Relaxed structures: Pnma Ni2Si(001) on I-42d SiO2(100)

2 cells of Ni2Si(001) on 1 of SiO2(100), with [100] along [010]; the film is strained by −0.5% and −1.3% in the plane and +1.0% along its normal. The learned potential PET-MAD placed the film on the substrate, for up to three pairs of terminations. DFT then relaxed up to 6 Å on each side of the interface, with the rest of the substrate held and the rest of the film rigid, and the same atoms of each slab alone.

The interface (32 Ni, 32 O and 32 Si atoms), relaxed in r2SCAN+rVV10:
96
Lattice="4.8856 0 0 0 7.2981 0 0 0 48" pbc="T T F"
O 4.088 0.757 7.244
O 1.067 2.741 7.919
Si 4.718 1.635 8.303
Si 2.17 3.279 8.882
O 3.626 2.753 9.031
O 0.542 1.015 9.68
O 1.863 4.591 9.702
O 3.744 6.358 10.359
Si 0.041 0.046 10.866
Si 2.49 5.525 10.911
O 1.292 6.47 11.402
O 4.358 0.913 12.107
O 2.968 4.554 12.1
O 1.221 2.737 12.805
Si 0 1.825 13.333
Si 2.443 3.649 13.333
O 3.664 2.737 13.86
O 0.527 0.912 14.554
O 1.916 4.561 14.554
O 3.664 6.386 15.248
Si 0 0 15.776
Si 2.443 5.474 15.776
O 1.221 6.386 16.303
O 4.359 0.912 16.997
O 2.97 4.561 16.997
O 1.221 2.737 17.691
Si 0 1.825 18.218
Si 2.443 3.649 18.218
O 3.664 2.737 18.746
O 0.527 0.912 19.44
O 1.916 4.561 19.44
O 3.664 6.386 20.134
Si 0 0 20.661
Si 2.443 5.474 20.661
O 1.227 6.384 21.191
O 2.975 4.468 21.798
O 4.38 0.866 21.935
O 1.031 2.845 22.637
Si 2.352 3.663 23.045
Si 4.775 1.83 23.177
O 3.467 2.662 23.624
O 1.978 4.784 24.148
O 0.405 1.054 24.489
O 4.209 6.062 24.989
Si 2.765 5.465 25.361
Si 0.156 0.001 25.725
O 1.802 6.716 25.883
O 2.943 4.328 26.518
Si 2.217 0.294 27.675
Si 1.937 4.067 27.831
Ni 4.526 0.405 27.863
Ni 4.639 4.062 28.108
Ni 1.393 2.125 28.758
Ni 1.319 5.927 28.924
Si 4.007 2.223 29.218
Si 3.933 5.899 29.197
Ni 2.788 0.42 29.941
Ni 2.788 4.032 29.901
Ni 0.32 0.416 30.468
Ni 0.356 4.057 30.543
Si 1.58 2.224 31.121
Si 1.58 5.894 31.196
Ni 3.854 2.234 31.541
Ni 3.852 5.888 31.533
Ni 2.186 0.424 32.409
Ni 2.187 4.048 32.397
Si 4.456 0.411 32.771
Si 4.444 4.06 32.783
Ni 0.798 2.235 33.444
Ni 0.798 5.884 33.444
Ni 3.242 2.236 34.032
Ni 3.242 5.885 34.032
Si 2.023 0.416 34.702
Si 2.023 4.065 34.702
Ni 4.626 0.401 35.08
Ni 4.626 4.05 35.08
Ni 1.362 2.235 35.919
Ni 1.362 5.884 35.919
Si 3.96 2.228 36.287
Si 3.96 5.877 36.287
Ni 2.726 0.406 36.979
Ni 2.726 4.056 36.979
Ni 0.286 0.406 37.546
Ni 0.286 4.055 37.546
Si 1.515 2.23 38.217
Si 1.515 5.879 38.217
Ni 3.782 2.231 38.536
Ni 3.782 5.88 38.536
Ni 2.114 0.405 39.463
Ni 2.114 4.054 39.463
Si 4.349 0.404 40.022
Si 4.349 4.053 40.022
Ni 0.736 2.229 40.353
Ni 0.736 5.878 40.353
Ni 3.134 2.228 40.811
Ni 3.134 5.877 40.811

The slab of I-42d SiO2(100) alone (32 O and 16 Si atoms), relaxed in r2SCAN+rVV10:
48
Lattice="4.8856 0 0 0 7.2981 0 0 0 33.6" pbc="T T F"
O 4.088 0.757 7.048
O 1.067 2.741 7.722
Si 4.718 1.635 8.106
Si 2.17 3.279 8.685
O 3.626 2.753 8.835
O 0.542 1.015 9.484
O 1.863 4.591 9.505
O 3.744 6.358 10.162
Si 0.041 0.046 10.67
Si 2.49 5.525 10.715
O 1.292 6.47 11.205
O 4.358 0.913 11.911
O 2.968 4.554 11.903
O 1.221 2.737 12.609
Si 0 1.825 13.136
Si 2.443 3.649 13.136
O 3.664 2.737 13.663
O 0.527 0.912 14.358
O 1.916 4.561 14.358
O 3.664 6.386 15.052
Si 0 0 15.579
Si 2.443 5.474 15.579
O 1.221 6.386 16.106
O 4.359 0.912 16.8
O 2.97 4.561 16.8
O 1.221 2.737 17.495
Si 0 1.825 18.022
Si 2.443 3.649 18.022
O 3.664 2.737 18.549
O 0.527 0.912 19.243
O 1.916 4.561 19.243
O 3.664 6.386 19.938
Si 0 0 20.465
Si 2.443 5.474 20.465
O 1.221 6.386 20.998
O 4.369 0.906 21.699
O 2.983 4.544 21.663
O 1.15 2.822 22.393
Si 4.841 1.878 22.897
Si 2.405 3.703 22.922
O 3.584 2.715 23.429
O 0.562 0.95 24.116
O 1.909 4.712 24.064
O 3.634 6.488 24.81
Si 0.212 6.974 24.982
Si 2.579 5.297 25.477
O 1.316 6.357 25.885
O 3.238 4.361 26.469

The strained slab of Pnma Ni2Si(001) alone (32 Ni and 16 Si atoms), relaxed in r2SCAN+rVV10:
48
Lattice="4.8856 0 0 0 7.2981 0 0 0 26.88" pbc="T T F"
Si 2.155 0.41 6.868
Si 2.155 4.059 6.868
Ni 4.604 0.41 7.199
Ni 4.604 4.059 7.199
Ni 1.34 2.235 7.987
Ni 1.34 5.884 7.987
Si 3.939 2.235 8.314
Si 3.939 5.884 8.314
Ni 2.772 0.41 9.089
Ni 2.772 4.059 9.089
Ni 0.348 0.41 9.645
Ni 0.348 4.059 9.645
Si 1.578 2.235 10.294
Si 1.578 5.884 10.294
Ni 3.857 2.235 10.658
Ni 3.857 5.884 10.658
Ni 2.182 0.41 11.546
Ni 2.182 4.059 11.546
Si 4.446 0.409 11.908
Si 4.446 4.059 11.908
Ni 0.793 2.233 12.579
Ni 0.793 5.882 12.579
Ni 3.237 2.235 13.167
Ni 3.237 5.884 13.167
Si 2.018 0.415 13.837
Si 2.018 4.064 13.837
Ni 4.621 0.4 14.215
Ni 4.621 4.049 14.215
Ni 1.358 2.234 15.054
Ni 1.358 5.883 15.054
Si 3.955 2.227 15.422
Si 3.955 5.876 15.422
Ni 2.721 0.405 16.114
Ni 2.721 4.054 16.114
Ni 0.281 0.405 16.681
Ni 0.281 4.054 16.681
Si 1.51 2.228 17.352
Si 1.51 5.878 17.352
Ni 3.777 2.229 17.671
Ni 3.777 5.878 17.671
Ni 2.11 0.404 18.598
Ni 2.11 4.053 18.598
Si 4.344 0.403 19.157
Si 4.344 4.052 19.157
Ni 0.731 2.228 19.488
Ni 0.731 5.877 19.488
Ni 3.129 2.227 19.946
Ni 3.129 5.876 19.946

The interface (32 Ni, 32 O and 32 Si atoms), relaxed in r2SCAN+rVV10:
96
Lattice="4.8856 0 0 0 7.2981 0 0 0 48" pbc="T T F"
O 4.088 0.757 7.237
O 1.067 2.741 7.912
Si 4.718 1.635 8.296
Si 2.17 3.279 8.875
O 3.626 2.753 9.025
O 0.542 1.015 9.673
O 1.863 4.591 9.695
O 3.744 6.358 10.352
Si 0.041 0.046 10.859
Si 2.49 5.525 10.904
O 1.292 6.47 11.395
O 4.358 0.913 12.1
O 2.968 4.554 12.093
O 1.221 2.737 12.799
Si 0 1.825 13.326
Si 2.443 3.649 13.326
O 3.664 2.737 13.853
O 0.527 0.912 14.547
O 1.916 4.561 14.547
O 3.664 6.386 15.241
Si 0 0 15.769
Si 2.443 5.474 15.769
O 1.221 6.386 16.296
O 4.359 0.912 16.99
O 2.97 4.561 16.99
O 1.221 2.737 17.684
Si 0 1.825 18.212
Si 2.443 3.649 18.212
O 3.664 2.737 18.739
O 0.527 0.912 19.433
O 1.916 4.561 19.433
O 3.664 6.386 20.127
Si 0 0 20.654
Si 2.443 5.474 20.654
O 1.223 6.38 21.185
O 2.984 4.501 21.814
O 4.381 0.889 21.91
O 1.354 2.558 22.636
Si 2.509 3.599 23.058
Si 0.042 1.768 23.157
O 3.79 2.815 23.621
O 1.931 4.584 24.187
O 0.385 0.874 24.453
O 3.112 6.844 25.06
Si 2.123 5.619 25.384
Si 4.53 0.125 25.72
O 0.604 6.026 25.844
O 2.818 4.819 26.655
Ni 4.728 4.894 27.649
Ni 4.506 1.216 27.689
Si 2.282 1.208 28.028
Si 2.057 4.77 28.147
Ni 0.994 2.933 28.834
Ni 1.03 6.726 28.854
Ni 3.418 3.016 29.247
Ni 3.424 6.65 29.283
Si 4.691 4.827 29.901
Si 4.656 1.177 30.01
Ni 2.081 1.176 30.4
Ni 2.109 4.817 30.405
Ni 0.41 3.019 31.239
Ni 0.406 6.625 31.244
Si 2.701 2.989 31.597
Si 2.698 6.652 31.595
Ni 3.919 1.17 32.28
Ni 3.911 4.817 32.274
Ni 1.47 1.174 32.87
Ni 1.467 4.823 32.876
Si 0.247 3.002 33.536
Si 0.247 6.65 33.536
Ni 2.85 2.987 33.913
Ni 2.85 6.636 33.913
Ni 4.486 1.163 34.765
Ni 4.486 4.812 34.765
Si 2.204 1.148 35.143
Si 2.204 4.797 35.143
Ni 0.987 2.977 35.811
Ni 0.987 6.626 35.811
Ni 3.434 2.977 36.358
Ni 3.434 6.626 36.358
Si 4.625 1.151 37.092
Si 4.625 4.801 37.092
Ni 2.052 1.151 37.419
Ni 2.052 4.8 37.419
Ni 0.404 2.976 38.27
Ni 0.404 6.625 38.27
Si 2.754 2.975 38.61
Si 2.754 6.624 38.61
Ni 3.959 1.15 39.491
Ni 3.959 4.799 39.491
Ni 1.483 1.15 39.832
Ni 1.483 4.799 39.832
Si 0.281 2.975 40.589
Si 0.281 6.624 40.589
Ni 2.825 2.975 40.795
Ni 2.825 6.624 40.795

The strained slab of Pnma Ni2Si(001) alone (32 Ni and 16 Si atoms), relaxed in r2SCAN+rVV10:
48
Lattice="4.8856 0 0 0 7.2981 0 0 0 25.92" pbc="T T F"
Ni 4.486 1.188 6.472
Ni 4.486 4.837 6.472
Si 2.168 1.188 6.705
Si 2.168 4.837 6.705
Ni 0.958 3.013 7.419
Ni 0.957 6.662 7.419
Ni 3.369 3.013 7.794
Ni 3.368 6.662 7.792
Si 4.625 1.188 8.656
Si 4.626 4.838 8.656
Ni 2.074 1.188 9.026
Ni 2.074 4.837 9.026
Ni 0.42 3.013 9.851
Ni 0.421 6.662 9.852
Si 2.704 3.012 10.221
Si 2.705 6.661 10.221
Ni 3.913 1.187 10.898
Ni 3.913 4.836 10.898
Ni 1.465 1.188 11.495
Ni 1.465 4.837 11.495
Si 0.254 3.017 12.16
Si 0.254 6.666 12.16
Ni 2.857 3.002 12.537
Ni 2.857 6.651 12.537
Ni 4.493 1.179 13.389
Ni 4.493 4.828 13.389
Si 2.211 1.163 13.767
Si 2.211 4.812 13.767
Ni 0.994 2.992 14.435
Ni 0.994 6.641 14.435
Ni 3.441 2.992 14.982
Ni 3.441 6.641 14.982
Si 4.632 1.167 15.716
Si 4.632 4.816 15.716
Ni 2.059 1.166 16.043
Ni 2.059 4.815 16.043
Ni 0.411 2.991 16.894
Ni 0.411 6.64 16.894
Si 2.761 2.99 17.234
Si 2.761 6.639 17.234
Ni 3.966 1.165 18.115
Ni 3.966 4.815 18.115
Ni 1.49 1.166 18.456
Ni 1.49 4.815 18.456
Si 0.288 2.99 19.213
Si 0.288 6.639 19.213
Ni 2.832 2.991 19.419
Ni 2.832 6.64 19.419

The interface (32 Ni, 32 O and 32 Si atoms), relaxed in r2SCAN+rVV10:
96
Lattice="4.8856 0 0 0 7.2981 0 0 0 48" pbc="T T F"
O 4.088 0.757 7.2
O 1.067 2.741 7.874
Si 4.718 1.635 8.258
Si 2.17 3.279 8.838
O 3.626 2.753 8.987
O 0.542 1.015 9.636
O 1.863 4.591 9.658
O 3.744 6.358 10.315
Si 0.041 0.046 10.822
Si 2.49 5.525 10.867
O 1.292 6.47 11.357
O 4.358 0.913 12.063
O 2.968 4.554 12.055
O 1.221 2.737 12.761
Si 0 1.825 13.288
Si 2.443 3.649 13.288
O 3.664 2.737 13.816
O 0.527 0.912 14.51
O 1.916 4.561 14.51
O 3.664 6.386 15.204
Si 0 0 15.731
Si 2.443 5.474 15.731
O 1.221 6.386 16.258
O 4.359 0.912 16.953
O 2.97 4.561 16.953
O 1.221 2.737 17.647
Si 0 1.825 18.174
Si 2.443 3.649 18.174
O 3.664 2.737 18.701
O 0.527 0.912 19.395
O 1.916 4.561 19.395
O 3.664 6.386 20.09
Si 0 0 20.617
Si 2.443 5.474 20.617
O 1.223 6.382 21.15
O 2.993 4.489 21.766
O 4.372 0.907 21.857
O 1.236 2.691 22.622
Si 2.459 3.654 23.036
Si 4.871 1.796 23.115
O 3.672 2.761 23.616
O 1.953 4.742 24.113
O 0.421 0.851 24.355
O 3.418 6.62 25.32
Si 2.313 5.459 25.502
Si 4.771 0.193 25.757
O 0.939 6.185 26.036
O 2.673 4.229 26.523
Ni 0.013 1.783 27.484
Si 3.72 3.777 27.799
Ni 0.098 5.648 27.777
Si 3.702 0.149 28.272
Ni 1.357 3.705 28.43
Ni 1.503 0.174 28.615
Ni 3.108 2.088 29.305
Ni 3.126 5.514 29.343
Si 0.862 1.982 29.76
Si 0.934 5.596 29.817
Ni 4.527 0.156 30.45
Ni 4.527 3.793 30.464
Ni 2.077 3.801 31.003
Ni 2.109 0.148 31.056
Si 3.345 1.985 31.64
Si 3.34 5.615 31.662
Ni 0.72 1.98 32.063
Ni 0.708 5.62 32.079
Ni 3.943 0.156 32.917
Ni 3.937 3.795 32.926
Si 1.333 0.151 33.293
Si 1.333 3.8 33.293
Ni 2.55 1.98 33.961
Ni 2.55 5.629 33.961
Ni 0.109 1.977 34.551
Ni 0.109 5.627 34.551
Si 3.778 0.149 35.22
Si 3.778 3.798 35.22
Ni 1.494 0.165 35.597
Ni 1.494 3.814 35.597
Ni 3.128 1.98 36.443
Ni 3.128 5.629 36.443
Si 0.839 1.985 36.829
Si 0.839 5.634 36.829
Ni 4.503 0.158 37.494
Ni 4.503 3.807 37.494
Ni 2.053 0.159 38.023
Ni 2.053 3.808 38.023
Si 3.293 1.983 38.739
Si 3.293 5.632 38.739
Ni 0.649 1.983 39.149
Ni 0.649 5.632 39.149
Ni 3.959 0.158 39.963
Ni 3.959 3.807 39.963
Si 1.374 0.158 40.338
Si 1.374 3.807 40.338
Ni 2.545 1.982 40.851
Ni 2.545 5.631 40.851

The strained slab of Pnma Ni2Si(001) alone (32 Ni and 16 Si atoms), relaxed in r2SCAN+rVV10:
48
Lattice="4.8856 0 0 0 7.2981 0 0 0 26.88" pbc="T T F"
Ni 0.178 1.988 6.848
Ni 0.178 5.638 6.848
Si 3.862 0.164 7.3
Si 3.862 3.813 7.3
Ni 1.594 0.164 7.715
Ni 1.594 3.813 7.715
Ni 3.172 1.988 8.537
Ni 3.172 5.638 8.537
Si 0.937 1.989 8.947
Si 0.937 5.638 8.947
Ni 4.566 0.164 9.638
Ni 4.566 3.813 9.638
Ni 2.136 0.164 10.195
Ni 2.136 3.813 10.195
Si 3.383 1.989 10.843
Si 3.383 5.638 10.843
Ni 0.762 1.988 11.246
Ni 0.762 5.637 11.246
Ni 3.982 0.165 12.101
Ni 3.982 3.814 12.101
Si 1.371 0.164 12.473
Si 1.371 3.812 12.473
Ni 2.589 1.992 13.142
Ni 2.589 5.641 13.142
Ni 0.148 1.99 13.732
Ni 0.148 5.639 13.732
Si 3.816 0.162 14.401
Si 3.816 3.811 14.401
Ni 1.533 0.177 14.778
Ni 1.533 3.826 14.778
Ni 3.166 1.993 15.623
Ni 3.166 5.642 15.623
Si 0.878 1.998 16.01
Si 0.878 5.647 16.01
Ni 4.542 0.171 16.675
Ni 4.542 3.82 16.675
Ni 2.092 0.172 17.204
Ni 2.092 3.821 17.204
Si 3.331 1.995 17.92
Si 3.331 5.644 17.92
Ni 0.688 1.996 18.329
Ni 0.688 5.645 18.329
Ni 3.997 0.171 19.143
Ni 3.997 3.82 19.143
Si 1.412 0.17 19.518
Si 1.412 3.819 19.518
Ni 2.584 1.995 20.032
Ni 2.584 5.644 20.032
